Relaxed crystal structures

Hf7ZrO16 (I-4m2), relaxed in r2SCAN0:
{"group": "I-4m2", "cell": {"a": 7.131, "c": 10.323}, "sites": [["Hf", "2a", 0, 0, 0], ["Hf", "4f", 0, 0.5, 0.0004], ["Hf", "8h", 0.2501, 0.7501, 0.25], ["Zr", "2b", 0, 0, 0.5], ["O", "8i", 0.2488, 0, 0.1501], ["O", "8i", 0.2503, 0, 0.9002], ["O", "8i", 0.2503, 0, 0.6503], ["O", "8i", 0.2511, 0, 0.3997]]}
